Relaxed structures: I4/m Ba2CaWO6(110) on Fd-3m Si(100)

2 cells of Ba2CaWO6(110) on 5 of Si(100), with [1-10] along [01-3]; the film is strained by +2.5% and +2.5% in the plane and −0.9% along its normal. The learned potential PET-MAD placed the film on the substrate, for up to three pairs of terminations. DFT then relaxed up to 6 Å on each side of the interface, with the rest of the substrate held and the rest of the film rigid, and the same atoms of each slab alone.

The interface (20 Ba, 10 Ca, 10 H, 60 O, 85 Si and 10 W atoms), relaxed in r2SCAN+rVV10:
195
Lattice="3.8403 7.6806 0 -7.6806 3.8403 0 0 0 57.6" pbc="T T F"
H -1.918 1.659 6.829
H -5.758 5.5 6.829
H -1.918 5.5 6.829
H 1.923 5.5 6.829
H -1.918 9.34 6.829
H -5.766 3.691 7.979
H -1.926 3.691 7.979
H -5.766 7.531 7.979
H -1.926 7.531 7.979
H 1.915 7.531 7.979
Si -1.92 2.223 8.203
Si -5.761 6.063 8.203
Si -1.92 6.063 8.203
Si 1.92 6.063 8.203
Si -1.92 9.904 8.203
Si -0.001 1.895 9.494
Si -3.842 5.736 9.494
Si -0.001 5.736 9.494
Si -3.842 9.576 9.494
Si -0.001 9.576 9.494
Si -3.84 3.818 10.85
Si 0 3.818 10.85
Si -3.84 7.658 10.85
Si 0 7.658 10.85
Si -3.84 11.498 10.85
Si -5.761 3.842 12.206
Si -1.921 3.842 12.206
Si 1.92 3.842 12.206
Si -1.921 7.683 12.206
Si 1.92 7.683 12.206
Si -1.92 1.92 13.561
Si -5.76 5.76 13.561
Si -1.92 5.76 13.561
Si 1.92 5.76 13.561
Si -1.92 9.601 13.561
Si -3.84 1.92 14.919
Si 0 1.92 14.919
Si -3.84 5.76 14.919
Si 0 5.76 14.919
Si -3.84 9.601 14.919
Si 0 0 16.277
Si -3.84 3.84 16.277
Si 0 3.84 16.277
Si -3.84 7.681 16.277
Si 0 7.681 16.277
Si -5.76 3.84 17.634
Si -1.92 3.84 17.634
Si 1.92 3.84 17.634
Si -1.92 7.681 17.634
Si 1.92 7.681 17.634
Si -1.92 1.92 18.992
Si -5.76 5.76 18.992
Si -1.92 5.76 18.992
Si 1.92 5.76 18.992
Si -1.92 9.601 18.992
Si -3.84 1.92 20.35
Si 0 1.92 20.35
Si -3.84 5.76 20.35
Si 0 5.76 20.35
Si -3.84 9.601 20.35
Si 0 0 21.707
Si -3.84 3.84 21.707
Si 0 3.84 21.707
Si -3.84 7.681 21.707
Si 0 7.681 21.707
Si -5.76 3.84 23.065
Si -1.92 3.84 23.065
Si 1.92 3.84 23.065
Si -1.92 7.681 23.065
Si 1.92 7.681 23.065
Si -1.92 1.92 24.423
Si -5.76 5.76 24.423
Si -1.92 5.76 24.423
Si 1.92 5.76 24.423
Si -1.92 9.601 24.423
Si 0.002 1.822 25.751
Si -3.842 1.99 25.771
Si -3.845 5.712 25.829
Si 0.014 5.855 25.782
Si -3.854 9.602 25.783
Si 0.027 3.813 26.942
Si -3.841 7.674 27.114
Si 0.096 7.834 27.199
Si -3.853 11.47 27.218
Si -3.871 3.805 27.275
Si 1.86 3.861 28.368
Si -1.797 3.768 28.457
Si -1.949 7.833 28.486
Si -5.828 3.704 28.655
Si 1.984 7.884 28.717
Si -0.865 5.834 28.848
Si 1.281 5.808 29.641
Si -6.1 5.8 29.694
Si -0.766 2.211 29.924
Si -1.58 9.417 30.136
O -0.902 2.608 31.549
O -2.46 9.102 31.59
Ba -4.949 7.819 32.059
Ba -7.125 3.97 32.152
O -3.844 5.011 32.213
Ba -1.322 5.902 32.176
Ba -3.241 2.064 32.298
O 1.778 7.247 32.272
O 0.748 5.126 33.772
O -5.895 5.862 33.902
Ca -0.342 3.018 34.005
O -5.037 3.28 34.04
W -4.153 5.007 34.035
O -0.205 7.709 34.033
Ca -2.251 8.85 34.039
O -3.289 6.79 34.102
W 1.596 6.868 34.064
O -4.355 9.846 34.14
O -2.376 4.128 34.204
O -1.376 0.95 34.389
O -4.215 5.045 35.959
O 1.421 6.716 35.974
Ba -3.18 2.122 36.167
Ba -7.012 4.05 36.162
Ba -1.282 5.957 36.15
Ba -5.115 7.872 36.157
O -0.224 3.155 36.268
O -2.188 8.922 36.276
O -1.167 1.35 38.126
O -3.087 7.111 38.126
O -5.186 2.907 38.241
W -0.299 3.09 38.185
O -2.037 3.962 38.188
O 0.574 4.828 38.241
Ca -4.139 5.01 38.185
O -6.24 6.065 38.183
Ca 1.621 6.93 38.185
O -0.479 7.985 38.183
W -2.219 8.851 38.185
O -3.957 9.723 38.188
O -0.323 3.032 40.093
O -2.244 8.792 40.093
Ba -3.177 2.13 40.259
Ba -7.02 4.051 40.259
Ba -1.259 5.971 40.259
Ba -5.097 7.891 40.259
O -4.117 5.069 40.426
O 1.643 6.989 40.426
Ca -0.299 3.09 42.335
O -5.007 3.271 42.276
O -2.4 4.144 42.333
W -4.139 5.01 42.334
O 0.753 5.191 42.276
O -5.877 5.882 42.338
W 1.621 6.931 42.334
O -0.117 7.803 42.338
Ca -2.219 8.851 42.335
O -4.32 9.905 42.333
O -1.346 0.987 42.391
O -3.266 6.748 42.391
O -4.164 4.952 44.243
O 1.597 6.872 44.243
Ba -3.18 2.131 44.409
Ba -7.017 4.05 44.409
Ba -1.257 5.97 44.409
Ba -5.1 7.891 44.409
O -0.277 3.149 44.576
O -2.197 8.909 44.576
O -1.167 1.35 46.426
Ca -4.137 5.005 46.405
Ca 1.624 6.925 46.405
O -3.087 7.111 46.426
W -0.297 3.083 46.507
O -2.032 3.954 46.499
O -6.247 6.052 46.47
O -0.486 7.972 46.47
W -2.217 8.844 46.507
O -3.952 9.714 46.499
O -5.184 2.896 46.559
O 0.576 4.816 46.559
O -0.314 3.017 48.441
O -2.234 8.778 48.441
Ba -3.18 2.137 48.631
Ba -7.017 4.054 48.633
O -4.122 5.109 48.569
Ba -1.257 5.974 48.633
O 1.638 7.029 48.569
Ba -5.101 7.898 48.631
W -4.137 5.027 50.362
W 1.624 6.947 50.362
O -4.985 3.322 50.49
O -2.456 4.157 50.529
O 0.776 5.242 50.49
O -4.376 9.918 50.529
O -1.372 0.93 50.627
O -5.829 5.85 50.576
O -3.292 6.691 50.627
O -0.068 7.77 50.576
Ca -0.299 3.086 50.717
Ca -2.219 8.847 50.717

The strained slab of I4/m Ba2CaWO6(110) alone (20 Ba, 10 Ca, 60 O and 10 W atoms), relaxed in r2SCAN+rVV10:
100
Lattice="3.8403 7.6806 0 -7.6806 3.8403 0 0 0 32" pbc="T T F"
O -0.61 2.597 6.568
O -2.532 8.359 6.568
Ba -3.029 2.136 6.907
Ba -7.207 4.226 6.907
O -4.095 5.228 6.884
Ba -1.449 6.148 6.906
O 1.668 7.144 6.884
Ba -4.952 7.899 6.908
O -5.059 3.307 8.608
O 0.701 5.226 8.609
Ca -0.334 3.15 8.723
Ca -2.254 8.911 8.723
O -2.449 4.166 8.789
W -4.196 5.025 8.771
O -5.929 5.914 8.79
W 1.564 6.945 8.771
O -0.169 7.834 8.787
O -4.369 9.927 8.792
O -1.406 0.999 8.997
O -3.325 6.76 8.998
O -4.281 4.856 10.686
O 1.478 6.778 10.686
Ba -3.228 2.178 10.89
Ba -7.053 4.092 10.888
Ba -1.293 6.011 10.888
Ba -5.147 7.937 10.889
O -0.309 3.204 11.012
O -2.228 8.964 11.012
O -1.211 1.387 12.857
W -0.343 3.127 12.916
O -2.081 3.999 12.919
Ca -4.183 5.047 12.916
O -6.284 6.101 12.915
Ca 1.577 6.967 12.916
O -3.131 7.148 12.857
O -0.523 8.021 12.915
W -2.263 8.887 12.916
O -4.001 9.759 12.919
O -5.23 2.944 12.972
O 0.53 4.864 12.972
O -0.367 3.069 14.824
O -2.288 8.829 14.824
Ba -3.221 2.167 14.991
Ba -7.064 4.088 14.991
Ba -1.303 6.008 14.991
Ba -5.141 7.927 14.991
O -4.161 5.106 15.158
O 1.599 7.026 15.158
O -5.051 3.307 17.007
O 0.709 5.228 17.007
O -1.39 1.024 17.122
Ca -0.343 3.127 17.066
O -2.443 4.181 17.064
W -4.183 5.047 17.066
O -5.921 5.919 17.069
O -3.31 6.785 17.122
W 1.577 6.967 17.066
O -0.161 7.839 17.069
Ca -2.263 8.887 17.066
O -4.364 9.942 17.064
O -4.208 4.989 18.974
O 1.553 6.909 18.974
Ba -3.224 2.168 19.14
Ba -7.061 4.087 19.14
Ba -1.301 6.007 19.14
Ba -5.144 7.928 19.14
O -0.321 3.186 19.307
O -2.241 8.946 19.307
Ca -4.181 5.042 21.136
Ca 1.58 6.962 21.136
O -1.211 1.387 21.157
W -0.341 3.12 21.238
O -2.076 3.991 21.23
O -6.291 6.089 21.201
O -3.131 7.148 21.157
O -0.53 8.009 21.201
W -2.261 8.88 21.238
O -3.996 9.751 21.23
O -5.228 2.933 21.291
O 0.532 4.853 21.291
O -0.358 3.054 23.172
O -2.278 8.814 23.172
O -4.166 5.146 23.301
O 1.594 7.066 23.301
Ba -3.224 2.174 23.363
Ba -7.061 4.091 23.364
Ba -1.301 6.011 23.364
Ba -5.144 7.935 23.363
W -4.181 5.064 25.093
W 1.58 6.984 25.093
O -5.029 3.359 25.221
O 0.732 5.279 25.221
O -2.5 4.194 25.26
O -5.873 5.886 25.308
O -0.112 7.807 25.308
O -4.42 9.954 25.26
O -1.416 0.967 25.359
Ca -0.343 3.123 25.448
O -3.336 6.728 25.359
Ca -2.263 8.884 25.448

The interface (20 Ba, 10 Ca, 10 H, 60 O, 85 Si and 10 W atoms), relaxed in r2SCAN+rVV10:
195
Lattice="3.8403 7.6806 0 -7.6806 3.8403 0 0 0 57.6" pbc="T T F"
H -1.918 1.659 6.848
H -5.758 5.5 6.848
H -1.918 5.5 6.848
H 1.923 5.5 6.848
H -1.918 9.34 6.848
H -5.766 3.691 7.998
H -1.926 3.691 7.998
H -5.766 7.531 7.998
H -1.926 7.531 7.998
H 1.915 7.531 7.998
Si -1.92 2.223 8.222
Si -5.761 6.063 8.222
Si -1.92 6.063 8.222
Si 1.92 6.063 8.222
Si -1.92 9.904 8.222
Si -0.001 1.895 9.513
Si -3.842 5.736 9.513
Si -0.001 5.736 9.513
Si -3.842 9.576 9.513
Si -0.001 9.576 9.513
Si -3.84 3.818 10.87
Si 0 3.818 10.87
Si -3.84 7.658 10.87
Si 0 7.658 10.87
Si -3.84 11.498 10.87
Si -5.761 3.842 12.226
Si -1.921 3.842 12.226
Si 1.92 3.842 12.226
Si -1.921 7.683 12.226
Si 1.92 7.683 12.226
Si -1.92 1.92 13.58
Si -5.76 5.76 13.58
Si -1.92 5.76 13.58
Si 1.92 5.76 13.58
Si -1.92 9.601 13.58
Si -3.84 1.92 14.938
Si 0 1.92 14.938
Si -3.84 5.76 14.938
Si 0 5.76 14.938
Si -3.84 9.601 14.938
Si 0 0 16.296
Si -3.84 3.84 16.296
Si 0 3.84 16.296
Si -3.84 7.681 16.296
Si 0 7.681 16.296
Si -5.76 3.84 17.654
Si -1.92 3.84 17.654
Si 1.92 3.84 17.654
Si -1.92 7.681 17.654
Si 1.92 7.681 17.654
Si -1.92 1.92 19.011
Si -5.76 5.76 19.011
Si -1.92 5.76 19.011
Si 1.92 5.76 19.011
Si -1.92 9.601 19.011
Si -3.84 1.92 20.369
Si 0 1.92 20.369
Si -3.84 5.76 20.369
Si 0 5.76 20.369
Si -3.84 9.601 20.369
Si 0 0 21.727
Si -3.84 3.84 21.727
Si 0 3.84 21.727
Si -3.84 7.681 21.727
Si 0 7.681 21.727
Si -5.76 3.84 23.085
Si -1.92 3.84 23.085
Si 1.92 3.84 23.085
Si -1.92 7.681 23.085
Si 1.92 7.681 23.085
Si -1.92 1.92 24.442
Si -5.76 5.76 24.442
Si -1.92 5.76 24.442
Si 1.92 5.76 24.442
Si -1.92 9.601 24.442
Si -0.009 1.955 25.806
Si -3.826 5.682 25.784
Si 0.004 5.763 25.821
Si -0.008 9.546 25.818
Si -3.846 9.67 25.783
Si -3.817 7.675 26.99
Si -0.022 0.074 27.216
Si -3.823 3.756 27.2
Si -0.017 3.863 27.194
Si 0.059 7.644 27.243
Si -5.673 7.671 28.369
Si -1.947 7.607 28.466
Si -1.917 3.77 28.592
Si -5.753 3.946 28.577
Si 1.951 7.669 28.699
Si -2.715 9.576 29.329
Si -2.749 5.721 29.558
Si 2.636 5.614 29.721
Si -5.122 5.933 29.836
Si -2.087 1.924 30.1
O -5.688 6.247 31.355
O -1.276 1.734 31.559
Ca -7.081 4.339 31.871
Ca -1.242 6.346 31.91
O -0.199 8.408 32.149
W -3.454 2.509 32.152
O -2.553 4.156 32.157
O 0.803 5.165 32.215
O -3.431 7.578 32.183
W -5.064 8.456 32.244
O -5.106 3.244 32.329
O -4.361 10.038 32.703
O -2.865 2.227 33.921
Ba -0.453 3.438 33.935
O -5.46 7.642 33.89
Ba -4.217 5.38 33.993
O -7.106 4.664 34.163
O -1.355 6.352 34.182
Ba 1.423 7.337 34.161
Ba -2.232 9.117 34.185
O -4.112 10.308 35.941
O -5.365 3.505 36.006
O -2.219 4.543 36.038
Ca -3.256 2.461 36.118
W -7.113 4.404 36.07
O 0.394 5.444 36.076
W -1.363 6.262 36.095
O -3.096 7.155 36.111
Ca -5.213 8.185 36.094
O -1.183 1.361 36.188
O -0.504 8.035 36.164
O -6.238 6.1 36.295
O -7.133 4.282 37.992
O -1.372 6.202 37.992
Ba -0.388 3.381 38.159
Ba -4.226 5.3 38.159
Ba 1.535 7.22 38.159
Ba -2.308 9.141 38.159
O -3.246 2.478 38.326
O -5.166 8.239 38.326
O -1.528 1.554 40.233
W -3.268 2.42 40.234
O -5.006 3.292 40.237
Ca -7.108 4.34 40.234
O 0.754 5.212 40.237
Ca -1.348 6.26 40.234
O -6.056 6.441 40.175
O -3.448 7.315 40.233
W -5.188 8.181 40.234
O -0.295 8.361 40.175
O -2.395 4.157 40.29
O -4.315 9.918 40.29
O -3.292 2.362 42.142
O -5.213 8.122 42.142
Ba -0.385 3.38 42.309
Ba -4.228 5.301 42.309
Ba 1.532 7.221 42.309
Ba -2.306 9.14 42.309
O -7.086 4.399 42.476
O -1.326 6.319 42.476
O -2.216 4.521 44.325
O -4.136 10.281 44.325
O -1.166 1.372 44.387
Ca -3.268 2.42 44.384
O -5.369 3.474 44.382
W -7.108 4.34 44.384
O 0.392 5.394 44.382
O -6.235 6.078 44.44
W -1.348 6.26 44.384
O -3.086 7.132 44.387
O -0.475 7.998 44.44
Ca -5.188 8.181 44.384
O -7.145 4.26 46.286
O -1.385 6.18 46.286
Ba -0.399 3.385 46.421
Ba -4.226 5.299 46.422
Ba 1.534 7.219 46.422
Ba -2.319 9.146 46.421
O -3.182 2.6 46.62
O -5.102 8.361 46.62
O -6.048 6.468 48.324
O -0.288 8.388 48.324
O -1.52 1.564 48.515
W -3.257 2.447 48.536
O -5.001 3.313 48.521
O 0.76 5.233 48.521
O -3.44 7.325 48.515
W -5.177 8.208 48.536
Ca -7.121 4.316 48.576
Ca -1.36 6.237 48.576
O -2.389 4.163 48.684
O -4.309 9.924 48.684
O -3.351 2.253 50.424
Ba -0.248 3.228 50.404
Ba -4.439 5.327 50.411
Ba 1.321 7.248 50.411
O -5.271 8.014 50.424
Ba -2.168 8.989 50.404
O -6.849 4.863 50.748
O -1.089 6.784 50.748

The strained slab of I4/m Ba2CaWO6(110) alone (20 Ba, 10 Ca, 60 O and 10 W atoms), relaxed in r2SCAN+rVV10:
100
Lattice="3.8403 7.6806 0 -7.6806 3.8403 0 0 0 32" pbc="T T F"
Ca -7.118 4.319 6.552
Ca -1.358 6.239 6.552
O -6.039 6.474 6.625
O -0.279 8.395 6.632
O -1.585 1.561 6.727
O -4.964 3.247 6.739
O 0.797 5.168 6.741
O -3.505 7.322 6.728
O -2.437 4.083 6.8
O -4.357 9.843 6.804
W -3.287 2.376 6.918
W -5.207 8.135 6.918
O -3.323 2.288 8.705
Ba -0.406 3.353 8.653
Ba -4.237 5.266 8.653
Ba 1.523 7.187 8.651
O -5.246 8.041 8.706
Ba -2.326 9.113 8.65
O -7.083 4.399 8.83
O -1.325 6.316 8.83
O -2.22 4.5 10.702
O -4.14 10.261 10.701
O -1.174 1.341 10.789
O -5.38 3.456 10.778
W -7.117 4.32 10.767
O 0.38 5.376 10.778
W -1.357 6.24 10.767
O -3.095 7.101 10.79
Ca -3.278 2.396 10.869
O -6.256 6.053 10.867
O -0.496 7.973 10.865
Ca -5.198 8.158 10.869
O -7.145 4.252 12.692
O -1.385 6.172 12.692
Ba -0.401 3.351 12.859
Ba -4.238 5.271 12.859
Ba 1.522 7.191 12.859
Ba -2.321 9.112 12.859
O -3.258 2.449 13.026
O -5.178 8.209 13.026
O -1.541 1.525 14.932
W -3.28 2.39 14.934
O -5.019 3.263 14.937
Ca -7.121 4.311 14.934
O 0.742 5.183 14.937
Ca -1.36 6.231 14.934
O -6.068 6.411 14.875
O -3.461 7.285 14.932
W -5.2 8.151 14.934
O -0.308 8.331 14.875
O -2.408 4.128 14.99
O -4.328 9.888 14.99
O -3.305 2.332 16.842
O -5.225 8.093 16.842
Ba -0.398 3.351 17.008
Ba -4.241 5.271 17.009
Ba 1.519 7.192 17.009
Ba -2.318 9.111 17.008
O -7.099 4.369 17.175
O -1.338 6.289 17.175
O -2.228 4.491 19.025
O -4.148 10.251 19.025
O -1.178 1.342 19.087
Ca -3.28 2.39 19.084
O -5.381 3.445 19.082
W -7.121 4.311 19.084
O 0.379 5.365 19.082
O -6.248 6.048 19.14
W -1.36 6.231 19.084
O -3.099 7.103 19.087
O -0.487 7.968 19.14
Ca -5.2 8.151 19.084
O -7.158 4.231 20.986
O -1.398 6.151 20.986
Ba -0.412 3.356 21.121
Ba -4.239 5.269 21.122
Ba 1.522 7.19 21.122
Ba -2.332 9.116 21.121
O -3.195 2.571 21.32
O -5.115 8.331 21.32
O -6.061 6.438 23.024
O -0.3 8.358 23.024
O -1.532 1.535 23.215
W -3.269 2.418 23.236
O -5.013 3.284 23.221
O 0.747 5.204 23.221
O -3.453 7.295 23.215
W -5.189 8.178 23.236
Ca -7.133 4.287 23.276
Ca -1.373 6.207 23.276
O -2.401 4.134 23.384
O -4.321 9.894 23.384
O -3.364 2.224 25.123
Ba -0.261 3.199 25.104
Ba -4.452 5.298 25.111
Ba 1.309 7.218 25.111
O -5.284 7.984 25.123
Ba -2.181 8.959 25.104
O -6.862 4.834 25.447
O -1.101 6.754 25.447
